Relaxed structures: Sn(100) on Li2CO3(001) (zabuyelite structure)

The metal film is strained to fit the substrate, and the learned potential PET-MAD placed it. DFT then relaxed the substrate's upper half and the film's two nearest planes, with the rest of the film rigid.

The strained film alone (56 Sn atoms), relaxed in r2SCAN+rVV10:
56
Lattice="-0.249 8.5185 0 -14.5138 0 0 0 0 32.0374" pbc="T T F"
Sn -1.77 1.59 17.47
Sn -11.227 3.333 17.498
Sn -9.204 5.776 17.48
Sn -4.051 7.672 17.529
Sn -10.028 0.345 17.589
Sn -13.221 0.88 17.592
Sn -4.972 2.108 17.637
Sn -8.042 2.79 17.602
Sn -2.956 4.52 17.584
Sn -6.046 5.225 17.591
Sn -12.298 6.442 17.633
Sn -0.962 6.958 17.586
Sn -14.29 3.999 17.696
Sn -7.196 8.181 17.679
Sn -1.861 1.48 20.429
Sn -9.146 5.846 20.444
Sn -10.12 0.247 20.523
Sn -13.139 0.972 20.526
Sn -8.122 2.684 20.531
Sn -11.149 3.4 20.461
Sn -2.889 4.64 20.523
Sn -6.122 5.122 20.524
Sn -12.381 6.325 20.549
Sn -0.881 7.063 20.524
Sn -4.111 7.561 20.479
Sn -4.885 2.207 20.556
Sn -14.387 3.897 20.596
Sn -7.127 8.296 20.588
Sn -13.447 0.616 23.498
Sn -9.819 0.616 23.498
Sn -5.189 1.833 23.498
Sn -1.561 1.833 23.498
Sn -11.445 3.05 23.498
Sn -7.817 3.049 23.498
Sn -14.073 4.266 23.498
Sn -3.187 4.266 23.498
Sn -9.443 5.483 23.498
Sn -5.815 5.483 23.498
Sn -12.07 6.7 23.498
Sn -1.185 6.7 23.498
Sn -7.441 7.917 23.498
Sn -3.812 7.917 23.498
Sn -10.319 0.007 26.431
Sn -6.691 0.007 26.431
Sn -12.947 1.224 26.431
Sn -2.061 1.224 26.431
Sn -8.317 2.441 26.431
Sn -4.689 2.441 26.431
Sn -14.573 3.658 26.431
Sn -10.945 3.658 26.431
Sn -6.315 4.875 26.431
Sn -2.687 4.875 26.431
Sn -12.571 6.092 26.431
Sn -8.942 6.092 26.431
Sn -4.313 7.309 26.431
Sn -0.684 7.309 26.431

The substrate's slab alone (24 C, 48 Li and 72 O atoms), relaxed in r2SCAN+rVV10:
144
Lattice="-0.249 8.5185 0 -14.5138 0 0 0 0 32.0374" pbc="T T F"
Li -11.336 2.327 5.521
Li -6.498 2.327 5.521
Li -1.66 2.327 5.521
O -12.012 4.049 5.5
O -7.174 4.049 5.5
O -2.336 4.049 5.5
Li -13.879 6.586 5.521
Li -9.041 6.586 5.521
Li -4.203 6.586 5.521
O -14.555 8.308 5.5
O -9.717 8.308 5.5
O -4.88 8.308 5.5
C -13.723 0.899 5.733
C -8.885 0.899 5.733
C -4.047 0.899 5.733
O -14.363 2.003 5.687
O -9.525 2.003 5.687
O -4.688 2.003 5.687
C -11.428 5.158 5.733
C -6.591 5.158 5.733
C -1.753 5.158 5.733
O -12.069 6.263 5.687
O -7.231 6.263 5.687
O -2.393 6.263 5.687
O -12.457 0.909 6.04
O -7.619 0.909 6.04
O -2.781 0.909 6.04
O -10.162 5.168 6.04
O -5.324 5.168 6.04
O -0.486 5.168 6.04
Li -13.751 3.711 6.153
Li -8.913 3.711 6.153
Li -4.075 3.711 6.153
Li -11.456 7.97 6.153
Li -6.618 7.97 6.153
Li -1.78 7.97 6.153
Li -12.196 1.071 8.017
Li -7.358 1.071 8.017
Li -2.52 1.071 8.017
Li -9.901 5.33 8.017
Li -5.063 5.33 8.017
Li -0.225 5.33 8.017
O -13.467 3.892 8.146
O -8.629 3.892 8.146
O -3.791 3.892 8.146
O -11.173 8.151 8.146
O -6.335 8.151 8.146
O -1.497 8.151 8.146
O -11.559 2.788 8.451
O -6.721 2.788 8.451
O -1.883 2.788 8.451
C -12.218 3.88 8.468
C -7.38 3.88 8.468
C -2.542 3.88 8.468
O -14.102 7.048 8.451
O -9.265 7.048 8.451
O -4.427 7.048 8.451
C -9.923 8.139 8.468
C -5.085 8.139 8.468
C -0.247 8.139 8.468
O -13.929 0.723 8.811
O -9.091 0.723 8.811
O -4.253 0.723 8.811
O -11.635 4.982 8.811
O -6.797 4.982 8.811
O -1.959 4.982 8.811
Li -9.758 2.534 8.936
Li -4.92 2.534 8.936
Li -0.082 2.534 8.936
Li -12.302 6.793 8.936
Li -7.464 6.793 8.936
Li -2.626 6.793 8.936
Li -13.531 0.893 10.752
Li -8.693 0.893 10.752
Li -3.855 0.893 10.752
Li -11.236 5.152 10.752
Li -6.398 5.152 10.752
Li -1.56 5.152 10.752
O -14.197 2.704 10.878
O -9.359 2.704 10.878
O -4.521 2.704 10.878
O -11.903 6.963 10.878
O -7.065 6.963 10.878
O -2.227 6.963 10.878
O -11.729 0.639 11.237
O -6.891 0.639 11.237
O -2.053 0.639 11.237
C -13.614 3.807 11.22
C -8.776 3.807 11.22
C -3.938 3.807 11.22
O -14.272 4.898 11.237
O -9.435 4.898 11.237
O -4.597 4.898 11.237
C -11.32 8.066 11.22
C -6.482 8.066 11.22
C -1.644 8.066 11.22
O -12.365 3.794 11.544
O -7.527 3.794 11.544
O -2.689 3.794 11.544
O -10.07 8.053 11.544
O -5.232 8.053 11.544
O -0.394 8.053 11.544
Li -11.092 2.356 11.673
Li -6.254 2.356 11.673
Li -1.416 2.356 11.673
Li -13.635 6.615 11.673
Li -8.797 6.615 11.673
Li -3.959 6.615 11.673
Li -12.078 3.979 13.531
Li -7.24 3.979 13.531
Li -2.402 3.979 13.531
Li -14.622 8.238 13.531
Li -9.784 8.238 13.531
Li -4.946 8.238 13.531
O -10.825 2.522 13.643
O -5.987 2.522 13.643
O -1.149 2.522 13.643
O -13.368 6.782 13.643
O -8.53 6.782 13.643
O -3.692 6.782 13.643
O -13.757 1.427 13.995
O -8.918 1.427 13.995
O -4.081 1.427 13.995
C -14.398 2.532 13.953
C -9.56 2.532 13.953
C -4.722 2.532 13.953
O -11.462 5.686 13.995
O -6.624 5.686 13.995
O -1.786 5.686 13.995
C -12.104 6.791 13.953
C -7.266 6.791 13.953
C -2.428 6.791 13.953
Li -11.947 1.105 14.166
Li -7.109 1.105 14.166
Li -2.271 1.105 14.166
O -13.815 3.641 14.193
O -8.977 3.641 14.193
O -4.139 3.641 14.193
Li -14.491 5.364 14.166
Li -9.653 5.364 14.166
Li -4.815 5.364 14.166
O -11.52 7.9 14.193
O -6.683 7.9 14.193
O -1.845 7.9 14.193

The strained film alone (56 Sn atoms), relaxed in r2SCAN+rVV10:
56
Lattice="-0.249 8.5185 0 -14.5138 0 0 0 0 32.0374" pbc="T T F"
Sn -10.055 0.357 16.415
Sn -13.248 0.858 16.416
Sn -1.797 1.574 16.415
Sn -4.99 2.075 16.416
Sn -8.053 2.791 16.415
Sn -11.245 3.292 16.416
Sn -14.308 4.008 16.415
Sn -2.987 4.509 16.416
Sn -6.05 5.225 16.415
Sn -9.243 5.726 16.416
Sn -12.306 6.442 16.415
Sn -0.985 6.943 16.416
Sn -4.048 7.659 16.415
Sn -7.241 8.16 16.416
Sn -10.164 0.212 19.348
Sn -13.135 1.015 19.348
Sn -1.906 1.429 19.348
Sn -4.877 2.232 19.348
Sn -8.162 2.646 19.348
Sn -11.132 3.449 19.348
Sn -14.418 3.863 19.348
Sn -2.874 4.665 19.348
Sn -6.16 5.08 19.348
Sn -9.13 5.882 19.348
Sn -12.415 6.297 19.348
Sn -0.872 7.099 19.348
Sn -4.157 7.514 19.348
Sn -7.128 8.316 19.348
Sn -13.464 0.611 22.322
Sn -9.836 0.611 22.322
Sn -5.206 1.828 22.322
Sn -1.578 1.828 22.322
Sn -11.462 3.045 22.322
Sn -7.833 3.045 22.322
Sn -14.089 4.261 22.322
Sn -3.204 4.261 22.322
Sn -9.46 5.478 22.322
Sn -5.831 5.478 22.322
Sn -12.087 6.695 22.322
Sn -1.202 6.695 22.322
Sn -7.457 7.912 22.322
Sn -3.829 7.912 22.322
Sn -10.336 0.002 25.256
Sn -6.708 0.002 25.256
Sn -12.963 1.219 25.256
Sn -2.078 1.219 25.256
Sn -8.334 2.436 25.256
Sn -4.705 2.436 25.256
Sn -14.59 3.653 25.256
Sn -10.961 3.653 25.256
Sn -6.332 4.87 25.256
Sn -2.703 4.87 25.256
Sn -12.587 6.087 25.256
Sn -8.959 6.087 25.256
Sn -4.329 7.304 25.256
Sn -0.701 7.304 25.256
